Relaxed structures: Immm Li2PdO2(001) on I-42m Zr3GeO8(101)

5 cells of Li2PdO2(001) on 2 of Zr3GeO8(101), with [110] along [010]; the film is strained by +5.0% and −0.8% in the plane and −1.6% along its normal. The learned potential PET-MAD placed the film on the substrate, for up to three pairs of terminations. DFT then relaxed up to 6 Å on each side of the interface, with the rest of the substrate held and the rest of the film rigid, and the same atoms of each slab alone.

The interface (8 Ge, 50 Li, 114 O, 25 Pd and 24 Zr atoms), relaxed in r2SCAN+rVV10:
221
Lattice="5.0088 0 0 0 11.5923 0 0 0 53.76" pbc="T T F"
O 1.464 1.524 6.962
O 3.969 7.32 6.962
O 0.948 4.842 7.295
O 3.452 10.638 7.295
Zr 0.29 3.009 7.626
Zr 2.795 8.805 7.626
Zr 2.461 0.457 8.329
O 3.689 4.409 8.298
Zr 4.965 6.253 8.329
O 1.185 10.205 8.298
O 4.074 1.756 8.792
O 1.57 7.552 8.792
O 1.435 2.845 9.253
O 3.939 8.641 9.253
Ge 2.606 4.138 9.652
Ge 0.102 9.935 9.652
O 1.526 0.383 10.219
O 1.478 5.363 10.209
O 4.031 6.179 10.219
O 3.982 11.159 10.209
Zr 4.998 1.646 10.731
Zr 2.494 7.442 10.731
O 3.621 3.606 10.983
O 1.116 9.402 10.983
O 0.963 3.163 11.759
O 3.467 8.959 11.759
Zr 0.015 5.104 11.887
Zr 2.519 10.9 11.887
O 3.488 1.228 12.038
O 0.983 7.024 12.038
O 1.069 0.769 12.763
O 3.573 6.565 12.763
Zr 2.504 2.743 13.003
Zr 0 8.539 13.003
O 4.023 4.027 13.48
O 1.519 9.823 13.48
O 1.435 4.875 13.573
O 3.94 10.671 13.573
Ge 0 0.386 14.132
Ge 2.504 6.182 14.132
O 3.94 1.693 14.691
O 1.435 7.489 14.691
O 1.519 2.541 14.784
O 4.023 8.337 14.784
Zr 0 3.825 15.261
Zr 2.504 9.621 15.261
O 1.069 0.003 15.501
O 3.573 5.799 15.501
O 0.986 5.339 16.22
O 3.49 11.135 16.22
Zr 2.504 1.468 16.391
Zr 0 7.264 16.391
O 3.49 3.392 16.561
O 0.986 9.188 16.561
O 1.069 2.933 17.28
O 3.573 8.729 17.28
Zr 2.504 4.907 17.52
Zr 0 10.703 17.52
O 1.519 0.395 17.998
O 4.023 6.191 17.998
O 3.94 1.243 18.09
O 1.435 7.039 18.09
Ge 0 2.55 18.649
Ge 2.504 8.346 18.649
O 3.933 3.842 19.209
O 1.447 9.658 19.21
O 1.514 4.709 19.3
O 4.032 10.534 19.327
Zr 2.481 0.209 19.789
Zr 0.01 6.019 19.77
O 1.091 2.159 19.992
O 3.624 7.961 19.961
O 1.046 7.507 20.744
O 3.505 1.707 20.762
Zr 2.502 3.619 20.897
Zr 0.02 9.432 20.9
O 3.507 5.546 21.051
O 1.01 11.342 21.131
O 1.115 5.09 21.811
O 3.611 10.877 21.881
Zr 4.946 1.222 22.106
Zr 2.53 7.024 22.069
O 4.063 8.261 22.38
O 1.498 2.463 22.505
O 3.811 3.493 22.7
O 1.372 9.217 22.707
Ge 0.029 4.685 23.146
Ge 2.558 10.428 23.246
O 4.105 6.081 23.657
O 1.563 0.141 23.924
O 4.04 1.233 23.891
O 1.766 7.039 24.015
Zr 0.015 7.992 24.174
Zr 2.41 2.359 24.315
O 1.065 4.159 24.443
O 3.666 9.688 24.429
Li 2.494 5.426 24.79
Li 4.669 11.258 24.859
Li 2.725 8.377 25.6
Li 1.811 0 25.808
Li 0.07 3.404 25.822
O 3.296 3.885 25.789
O 1.195 1.871 25.998
O 4.341 7.31 26.002
O 1.367 9.514 26.108
O 3.607 0.069 26.306
Pd 3.92 5.572 27.175
Pd 2.207 3.047 27.319
Pd 0.617 8.129 27.366
Pd 4.921 0.955 27.457
Pd 2.813 10.283 27.486
O 3.149 4.332 28.573
O 4.847 6.671 28.59
O 1.092 2.077 28.742
O 1.9 8.94 28.748
O 3.989 11.348 28.826
Li 1.482 5.529 29.029
Li 3.413 7.849 29.125
Li 0.468 10.186 29.149
Li 2.499 0.885 29.174
Li 4.578 3.19 29.151
Li 3.995 5.525 29.991
Li 5.001 0.888 30.111
Li 2 3.198 30.06
Li 0.981 7.859 30.064
Li 2.97 10.156 30.104
O 3.502 2.063 30.493
O 0.501 4.38 30.465
O 2.477 6.664 30.467
O 4.477 8.996 30.489
O 1.485 11.323 30.5
Pd 2.489 0.889 31.842
Pd 4.493 3.208 31.842
Pd 1.487 5.526 31.842
Pd 3.491 7.844 31.842
Pd 0.486 10.163 31.842
O 3.492 2.048 33.204
O 0.487 4.366 33.204
O 2.49 6.685 33.204
O 4.494 9.003 33.204
O 1.489 11.322 33.204
Li 4.991 0.889 33.638
Li 1.986 3.207 33.638
Li 3.989 5.526 33.638
Li 0.984 7.844 33.638
Li 2.988 10.162 33.638
Li 2.487 0.89 34.555
Li 4.49 3.208 34.555
Li 1.485 5.527 34.555
Li 3.489 7.845 34.555
Li 0.483 10.164 34.555
O 0.984 2.05 34.988
O 2.988 4.368 34.988
O 4.991 6.687 34.988
O 1.986 9.005 34.988
O 3.989 11.324 34.988
Pd 4.994 0.889 36.35
Pd 1.988 3.208 36.35
Pd 3.992 5.526 36.35
Pd 0.987 7.844 36.35
Pd 2.99 10.163 36.35
O 0.988 2.048 37.713
O 2.991 4.366 37.713
O 4.995 6.685 37.713
O 1.989 9.003 37.713
O 3.993 11.322 37.713
Li 2.487 0.889 38.147
Li 4.49 3.207 38.147
Li 1.485 5.526 38.147
Li 3.489 7.844 38.147
Li 0.483 10.162 38.147
Li 4.991 0.89 39.064
Li 1.986 3.208 39.064
Li 3.99 5.527 39.064
Li 0.984 7.845 39.064
Li 2.988 10.164 39.064
O 3.489 2.05 39.497
O 0.483 4.368 39.497
O 2.487 6.687 39.497
O 4.49 9.005 39.497
O 1.485 11.324 39.497
Pd 2.489 0.889 40.859
Pd 4.493 3.208 40.859
Pd 1.487 5.526 40.859
Pd 3.491 7.844 40.859
Pd 0.486 10.163 40.859
O 3.495 2.046 42.216
O 0.49 4.364 42.216
O 2.493 6.683 42.216
O 4.497 9.001 42.216
O 1.491 11.32 42.216
Li 4.996 0.886 42.656
Li 1.99 3.205 42.656
Li 3.994 5.523 42.656
Li 0.989 7.842 42.656
Li 2.992 10.16 42.656
Li 2.489 0.883 43.544
Li 4.493 3.202 43.544
Li 1.488 5.52 43.544
Li 3.491 7.839 43.544
Li 0.486 10.157 43.544
O 0.99 2.046 43.998
O 2.993 4.364 43.998
O 4.997 6.683 43.998
O 1.991 9.001 43.998
O 3.995 11.32 43.998
Pd 5.002 0.884 45.371
Pd 1.997 3.203 45.371
Pd 4 5.521 45.371
Pd 0.995 7.839 45.371
Pd 2.998 10.158 45.371
O 0.997 2.039 46.699
O 3.001 4.357 46.699
O 5.005 6.676 46.699
O 1.999 8.994 46.699
O 4.003 11.313 46.699
Li 2.492 0.873 46.812
Li 4.495 3.191 46.812
Li 1.49 5.51 46.812
Li 3.494 7.828 46.812
Li 0.488 10.147 46.812

The strained slab of Immm Li2PdO2(001) alone (50 Li, 50 O and 25 Pd atoms), relaxed in r2SCAN+rVV10:
125
Lattice="5.0088 0 0 0 11.5923 0 0 0 34.56" pbc="T T F"
Li 2.498 0.893 6.781
Li 4.502 3.212 6.783
Li 1.497 5.53 6.782
Li 3.501 7.849 6.781
Li 0.495 10.167 6.783
O 0.999 2.056 6.925
O 3.003 4.375 6.925
O 5.006 6.694 6.925
O 2.001 9.012 6.925
O 4.005 11.33 6.925
Pd 5.006 0.897 8.262
Pd 2.001 3.216 8.261
Pd 4.005 5.534 8.261
Pd 0.999 7.853 8.262
Pd 3.002 10.171 8.262
O 0.999 2.057 9.634
O 3.002 4.375 9.634
O 5.006 6.694 9.634
O 2 9.012 9.634
O 4.004 11.331 9.634
Li 2.502 0.898 10.088
Li 4.505 3.217 10.089
Li 1.501 5.536 10.088
Li 3.504 7.854 10.088
Li 0.498 10.172 10.088
Li 5.004 0.897 10.972
Li 1.999 3.216 10.971
Li 4.004 5.535 10.971
Li 0.998 7.853 10.972
Li 3.001 10.171 10.972
O 3.502 2.057 11.416
O 0.497 4.375 11.416
O 2.501 6.694 11.416
O 4.504 9.012 11.416
O 1.498 11.331 11.416
Pd 2.5 0.898 12.774
Pd 4.504 3.216 12.774
Pd 1.498 5.535 12.774
Pd 3.502 7.853 12.774
Pd 0.496 10.171 12.774
O 3.503 2.057 14.137
O 0.498 4.375 14.137
O 2.501 6.694 14.137
O 4.505 9.012 14.137
O 1.499 11.33 14.137
Li 5.002 0.897 14.571
Li 1.997 3.216 14.571
Li 4 5.534 14.571
Li 0.995 7.853 14.571
Li 2.999 10.171 14.571
Li 2.498 0.898 15.488
Li 4.501 3.217 15.488
Li 1.496 5.535 15.488
Li 3.499 7.854 15.488
Li 0.494 10.172 15.488
O 0.995 2.058 15.92
O 2.998 4.377 15.92
O 5.002 6.695 15.92
O 1.997 9.014 15.92
O 4 11.332 15.92
Pd 5.005 0.898 17.283
Pd 1.999 3.216 17.283
Pd 4.003 5.535 17.283
Pd 0.997 7.853 17.283
Pd 3.001 10.171 17.283
O 0.999 2.057 18.646
O 3.002 4.375 18.646
O 5.006 6.694 18.646
O 2 9.012 18.646
O 4.004 11.33 18.646
Li 2.498 0.897 19.08
Li 4.501 3.216 19.08
Li 1.496 5.534 19.08
Li 3.499 7.853 19.08
Li 0.494 10.171 19.08
Li 5.002 0.898 19.996
Li 1.997 3.217 19.996
Li 4 5.535 19.996
Li 0.995 7.854 19.996
Li 2.999 10.172 19.996
O 3.499 2.058 20.429
O 0.494 4.377 20.429
O 2.498 6.695 20.429
O 4.501 9.014 20.429
O 1.496 11.332 20.429
Pd 2.5 0.898 21.792
Pd 4.504 3.216 21.792
Pd 1.498 5.535 21.792
Pd 3.502 7.853 21.792
Pd 0.496 10.171 21.792
O 3.506 2.054 23.148
O 0.5 4.373 23.148
O 2.504 6.691 23.148
O 4.508 9.01 23.148
O 1.502 11.328 23.148
Li 5.006 0.895 23.589
Li 2.001 3.213 23.589
Li 4.005 5.532 23.589
Li 1 7.85 23.589
Li 3.003 10.169 23.589
Li 2.5 0.892 24.477
Li 4.504 3.211 24.477
Li 1.498 5.529 24.477
Li 3.502 7.847 24.477
Li 0.497 10.166 24.477
O 1 2.055 24.93
O 3.004 4.373 24.93
O 5.007 6.692 24.93
O 2.002 9.01 24.93
O 4.006 11.329 24.93
Pd 0.004 0.893 26.304
Pd 2.008 3.211 26.304
Pd 4.011 5.529 26.304
Pd 1.006 7.848 26.304
Pd 3.009 10.166 26.304
O 1.008 2.047 27.631
O 3.012 4.366 27.631
O 0.007 6.684 27.631
O 2.01 9.003 27.631
O 4.014 11.321 27.631
Li 2.503 0.881 27.745
Li 4.506 3.2 27.745
Li 1.501 5.518 27.745
Li 3.504 7.837 27.745
Li 0.499 10.155 27.745

The interface (8 Ge, 50 Li, 114 O, 25 Pd and 24 Zr atoms), relaxed in r2SCAN+rVV10:
221
Lattice="5.0088 0 0 0 11.5923 0 0 0 53.76" pbc="T T F"
O 3.509 4.927 6.876
O 1.005 10.723 6.876
O 4.05 1.69 7.433
O 1.545 7.486 7.433
Zr 2.336 0.657 7.463
Zr 4.84 6.453 7.463
O 1.604 2.637 7.647
O 4.109 8.433 7.647
Ge 2.518 4.108 8.08
Ge 0.013 9.904 8.08
O 1.154 5.179 8.594
O 3.659 10.975 8.594
O 1.376 0.505 9.151
Zr 4.896 1.923 9.214
O 3.88 6.301 9.151
Zr 2.392 7.719 9.214
O 3.584 3.72 9.485
O 1.079 9.516 9.485
O 0.989 3.226 10.373
O 3.494 9.022 10.373
O 3.561 1.243 10.618
Zr 4.998 5.121 10.595
O 1.056 7.04 10.618
Zr 2.494 10.917 10.595
O 1.225 0.784 11.604
O 3.729 6.58 11.604
Zr 2.47 2.7 11.683
Zr 4.975 8.496 11.683
O 4.023 4.027 12.159
O 1.519 9.823 12.159
O 1.435 4.875 12.252
O 3.94 10.671 12.252
Ge 0 0.386 12.811
Ge 2.504 6.182 12.811
O 3.94 1.693 13.37
O 1.435 7.489 13.37
O 1.519 2.541 13.463
O 4.023 8.337 13.463
Zr 0 3.825 13.94
Zr 2.504 9.621 13.94
O 1.069 0.003 14.18
O 3.573 5.799 14.18
O 0.986 5.339 14.899
O 3.49 11.135 14.899
Zr 2.504 1.468 15.07
Zr 0 7.264 15.07
O 3.49 3.392 15.24
O 0.986 9.188 15.24
O 1.069 2.933 15.959
O 3.573 8.729 15.959
Zr 2.504 4.907 16.199
Zr 0 10.703 16.199
O 1.519 0.395 16.677
O 4.023 6.191 16.677
O 3.94 1.243 16.769
O 1.435 7.039 16.769
Ge 0 2.55 17.328
Ge 2.504 8.346 17.328
O 3.94 3.857 17.887
O 1.435 9.653 17.887
O 1.519 4.705 17.98
O 4.023 10.501 17.98
Zr 2.504 0.193 18.457
Zr 0 5.989 18.457
O 1.069 2.167 18.697
O 3.573 7.963 18.697
O 3.482 1.701 19.44
O 1 7.479 19.416
Zr 2.523 3.633 19.586
Zr 0.007 9.425 19.56
O 3.498 5.561 19.748
O 0.96 11.368 19.703
O 1.136 5.126 20.528
O 3.612 10.902 20.502
Zr 2.495 7.053 20.747
Zr 4.996 1.263 20.753
O 1.504 2.591 21.214
O 4.048 8.325 21.164
O 1.498 9.161 21.192
O 3.98 3.386 21.288
Ge 2.527 10.455 21.838
Ge 0.107 4.617 21.873
O 1.419 0.181 22.232
O 4.022 5.932 22.357
O 4.005 1.121 22.637
O 1.643 6.946 22.7
Zr 0.053 8.249 22.923
Zr 2.456 2.419 23.022
O 1.194 4.306 23.239
O 3.643 10.087 23.167
O 1.112 9.699 23.816
Zr 0.12 11.434 23.945
O 3.526 3.818 24.087
Zr 2.839 5.764 24.067
O 1.171 1.608 24.342
O 3.877 7.581 24.345
Li 0.26 3.275 24.755
Li 2.581 8.968 24.785
Li 3.073 3.727 25.934
Li 4.806 7.228 25.947
Li 1.567 0.854 26.04
O 3.521 5.697 26.044
O 1.498 8.014 26.003
O 0.095 11.092 25.966
O 3.144 1.805 26.27
O 1.093 3.918 26.26
Pd 0.79 9.515 27.26
Pd 3.994 0.446 27.44
Pd 2.58 7.013 27.363
Pd 4.832 4.873 27.474
Pd 1.893 2.667 27.614
O 1.688 8.324 28.649
O 4.886 10.668 28.682
O 3.718 6.019 28.774
O 2.846 1.355 28.88
O 0.762 3.78 28.909
Li 3.29 9.515 29.1
Li 1.325 0.236 29.236
Li 0.222 7.174 29.207
Li 4.305 2.574 29.251
Li 2.276 4.881 29.263
Li 3.799 0.226 30.144
Li 2.777 7.195 30.096
Li 0.77 9.508 30.056
Li 1.798 2.553 30.222
Li 4.773 4.893 30.172
O 4.275 8.357 30.54
O 0.289 1.392 30.569
O 3.287 3.721 30.581
O 1.283 6.058 30.569
O 2.283 10.644 30.55
Pd 1.283 0.239 31.921
Pd 4.288 2.558 31.921
Pd 2.285 4.876 31.921
Pd 0.281 7.195 31.921
Pd 3.286 9.513 31.921
O 0.282 1.399 33.283
O 3.287 3.717 33.283
O 1.284 6.036 33.283
O 4.289 8.354 33.283
O 2.286 10.673 33.283
Li 3.785 0.24 33.717
Li 1.781 2.558 33.717
Li 4.787 4.877 33.717
Li 2.783 7.195 33.717
Li 0.78 9.514 33.717
Li 1.28 0.239 34.634
Li 4.286 2.557 34.634
Li 2.282 4.875 34.634
Li 0.279 7.194 34.634
Li 3.284 9.512 34.634
O 2.783 1.397 35.067
O 0.779 3.716 35.067
O 3.785 6.034 35.067
O 1.781 8.353 35.067
O 4.787 10.671 35.067
Pd 3.787 0.239 36.429
Pd 1.784 2.558 36.429
Pd 4.789 4.876 36.429
Pd 2.786 7.195 36.429
Pd 0.782 9.513 36.429
O 2.787 1.399 37.792
O 0.783 3.717 37.792
O 3.788 6.036 37.792
O 1.785 8.354 37.792
O 4.79 10.673 37.792
Li 1.28 0.24 38.226
Li 4.286 2.558 38.226
Li 2.282 4.877 38.226
Li 0.279 7.195 38.226
Li 3.284 9.514 38.226
Li 3.785 0.239 39.142
Li 1.781 2.557 39.142
Li 4.787 4.875 39.142
Li 2.783 7.194 39.142
Li 0.78 9.512 39.142
O 0.279 1.397 39.575
O 3.284 3.716 39.575
O 1.28 6.034 39.575
O 4.286 8.353 39.575
O 2.282 10.671 39.575
Pd 1.283 0.239 40.938
Pd 4.288 2.558 40.938
Pd 2.285 4.876 40.938
Pd 0.281 7.195 40.938
Pd 3.286 9.513 40.938
O 0.285 1.401 42.295
O 3.29 3.72 42.295
O 1.287 6.038 42.295
O 4.292 8.357 42.295
O 2.289 10.675 42.295
Li 3.789 0.242 42.735
Li 1.786 2.561 42.735
Li 4.791 4.879 42.735
Li 2.788 7.198 42.735
Li 0.784 9.516 42.735
Li 1.283 0.245 43.623
Li 4.288 2.563 43.623
Li 2.285 4.882 43.623
Li 0.281 7.2 43.623
Li 3.287 9.519 43.623
O 2.788 1.401 44.077
O 0.785 3.719 44.077
O 3.79 6.038 44.077
O 1.787 8.356 44.077
O 4.792 10.675 44.077
Pd 3.796 0.244 45.45
Pd 1.792 2.563 45.45
Pd 4.798 4.881 45.45
Pd 2.794 7.2 45.45
Pd 0.79 9.518 45.45
O 2.796 1.408 46.778
O 0.793 3.727 46.778
O 3.798 6.045 46.778
O 1.795 8.364 46.778
O 4.8 10.682 46.778
Li 1.285 0.256 46.892
Li 4.291 2.574 46.892
Li 2.287 4.893 46.892
Li 0.284 7.211 46.892
Li 3.289 9.53 46.892

The interface (8 Ge, 50 Li, 114 O, 25 Pd and 24 Zr atoms), relaxed in r2SCAN+rVV10:
221
Lattice="5.0088 0 0 0 11.5923 0 0 0 53.76" pbc="T T F"
O 1.061 2.664 6.783
O 3.565 8.46 6.783
Ge 2.06 3.693 7.72
Ge 4.564 9.489 7.72
O 1.581 5.371 7.905
O 4.086 11.168 7.905
O 1.59 0.328 7.989
O 4.095 6.124 7.989
Zr 0.092 1.469 8.323
O 3.669 3.428 8.343
Zr 2.596 7.265 8.323
O 1.165 9.224 8.343
O 1.115 3.191 9.292
O 3.619 8.987 9.292
Zr 4.99 5.171 9.452
Zr 2.485 10.967 9.452
O 3.522 1.213 9.749
O 1.017 7.009 9.749
O 1.047 0.801 10.425
O 3.552 6.597 10.425
Zr 2.562 2.693 10.722
Zr 0.058 8.489 10.722
O 4.063 4.005 11.067
O 1.558 9.801 11.067
O 1.45 4.852 11.266
O 3.954 10.649 11.266
Ge 4.995 0.372 11.785
Ge 2.491 6.168 11.785
O 3.94 1.693 12.35
O 1.435 7.489 12.35
O 1.519 2.541 12.442
O 4.023 8.337 12.442
Zr 0 3.825 12.92
Zr 2.504 9.621 12.92
O 1.069 0.003 13.159
O 3.573 5.799 13.159
O 0.986 5.339 13.878
O 3.49 11.135 13.878
Zr 2.504 1.468 14.049
Zr 0 7.264 14.049
O 3.49 3.392 14.22
O 0.986 9.188 14.22
O 1.069 2.933 14.939
O 3.573 8.729 14.939
Zr 2.504 4.907 15.178
Zr 0 10.703 15.178
O 1.519 0.395 15.656
O 3.94 1.243 15.748
O 4.023 6.191 15.656
O 1.435 7.039 15.748
Ge 0 2.55 16.308
Ge 2.504 8.346 16.308
O 3.94 3.857 16.867
O 1.435 9.653 16.867
O 1.519 4.705 16.959
O 4.023 10.501 16.959
Zr 2.504 0.193 17.437
Zr 0 5.989 17.437
O 1.069 2.167 17.677
O 3.573 7.963 17.677
O 3.49 1.707 18.396
O 0.986 7.503 18.396
Zr 2.504 3.632 18.566
Zr 0 9.428 18.566
O 3.49 5.556 18.737
O 0.986 11.353 18.737
O 1.038 5.07 19.405
O 3.518 10.879 19.398
Zr 0.048 1.304 19.702
Zr 2.539 7.099 19.663
O 4.032 8.353 20.146
O 1.56 2.556 20.205
O 1.374 9.235 20.338
O 3.927 3.464 20.373
Ge 4.984 4.829 20.788
Ge 2.41 10.616 20.751
O 1.22 0.214 21.31
O 3.855 6.078 21.333
O 1.37 6.853 21.335
O 3.805 1.058 21.374
Zr 5.006 8.33 22.006
Zr 2.608 2.598 22.074
O 1.042 4.277 22.132
O 3.469 10.056 22.074
Zr 4.704 0.157 22.993
Zr 2.323 6.048 22.992
O 0.787 9.981 23.149
O 3.449 4.225 23.18
O 3.618 7.687 23.44
O 1.281 1.885 23.486
O 1.119 7.605 23.677
O 3.874 1.861 23.802
Zr 0.163 3.556 24.1
Zr 2.4 9.214 24.105
O 3.408 10.947 24.432
O 1.218 5.247 24.494
Li 2.533 1.009 24.849
Li 0.034 6.721 24.971
Li 4.921 1.503 25.976
Li 2.167 4.83 26.025
O 3.749 5.873 26.043
O 0.627 3.3 26.104
O 2.425 8.866 26.096
Li 3.87 10.23 26.11
O 0.356 11.242 26.41
O 3.122 1.529 26.481
Pd 4.75 4.739 27.411
Pd 3.012 7.272 27.362
Pd 1.213 9.809 27.539
Pd 1.894 2.531 27.629
Pd 4.044 0.369 27.79
O 3.869 6.022 28.724
O 2.042 8.399 28.779
O 0.8 3.751 28.866
O 0.042 10.637 28.992
O 2.877 1.48 29.078
Li 0.449 7.236 29.197
Li 2.368 4.877 29.297
Li 3.502 9.547 29.342
Li 1.442 0.28 29.389
Li 4.392 2.597 29.375
Li 4.92 4.916 30.19
Li 2.928 7.223 30.156
Li 1.906 2.601 30.316
Li 0.961 9.516 30.255
Li 3.926 0.284 30.371
O 1.424 6.073 30.646
O 0.42 1.431 30.699
O 3.427 3.773 30.681
O 4.436 8.353 30.661
O 2.445 10.691 30.69
Pd 1.43 0.269 32.034
Pd 4.435 2.587 32.034
Pd 2.431 4.906 32.034
Pd 0.428 7.224 32.034
Pd 3.433 9.543 32.034
O 0.429 1.428 33.397
O 3.434 3.747 33.397
O 1.431 6.065 33.397
O 4.436 8.384 33.397
O 2.432 10.702 33.397
Li 3.932 0.269 33.831
Li 1.928 2.588 33.831
Li 4.933 4.906 33.831
Li 2.93 7.225 33.831
Li 0.926 9.543 33.831
Li 1.427 0.268 34.748
Li 4.433 2.586 34.748
Li 2.429 4.905 34.748
Li 0.425 7.223 34.748
Li 3.431 9.542 34.748
O 2.93 1.427 35.181
O 0.926 3.745 35.181
O 3.932 6.063 35.181
O 1.928 8.382 35.181
O 4.933 10.7 35.181
Pd 3.934 0.269 36.543
Pd 1.931 2.587 36.543
Pd 4.936 4.906 36.543
Pd 2.932 7.224 36.543
Pd 0.929 9.543 36.543
O 2.933 1.428 37.906
O 0.93 3.747 37.906
O 3.935 6.065 37.906
O 1.932 8.384 37.906
O 4.937 10.702 37.906
Li 1.427 0.269 38.339
Li 4.433 2.588 38.339
Li 2.429 4.906 38.339
Li 0.425 7.225 38.339
Li 3.431 9.543 38.339
Li 3.932 0.268 39.256
Li 1.928 2.586 39.256
Li 4.934 4.905 39.256
Li 2.93 7.223 39.256
Li 0.926 9.542 39.256
O 0.425 1.427 39.689
O 3.431 3.745 39.689
O 1.427 6.063 39.689
O 4.432 8.382 39.689
O 2.429 10.7 39.689
Pd 1.43 0.269 41.052
Pd 4.435 2.587 41.052
Pd 2.431 4.906 41.052
Pd 0.428 7.224 41.052
Pd 3.433 9.543 41.052
O 0.432 1.431 42.408
O 3.437 3.749 42.408
O 1.434 6.067 42.408
O 4.439 8.386 42.408
O 2.435 10.704 42.408
Li 3.936 0.272 42.849
Li 1.933 2.59 42.849
Li 4.938 4.909 42.849
Li 2.934 7.227 42.849
Li 0.931 9.545 42.849
Li 1.43 0.274 43.736
Li 4.435 2.593 43.736
Li 2.432 4.911 43.736
Li 0.428 7.23 43.736
Li 3.433 9.548 43.736
O 2.935 1.43 44.19
O 0.932 3.749 44.19
O 3.937 6.067 44.19
O 1.933 8.386 44.19
O 4.939 10.704 44.19
Pd 3.943 0.274 45.564
Pd 1.939 2.592 45.564
Pd 4.944 4.911 45.564
Pd 2.941 7.229 45.564
Pd 0.937 9.548 45.564
O 2.943 1.437 46.891
O 0.94 3.756 46.891
O 3.945 6.074 46.891
O 1.941 8.393 46.891
O 4.947 10.711 46.891
Li 1.432 0.285 47.005
Li 4.438 2.603 47.005
Li 2.434 4.922 47.005
Li 0.43 7.24 47.005
Li 3.436 9.559 47.005
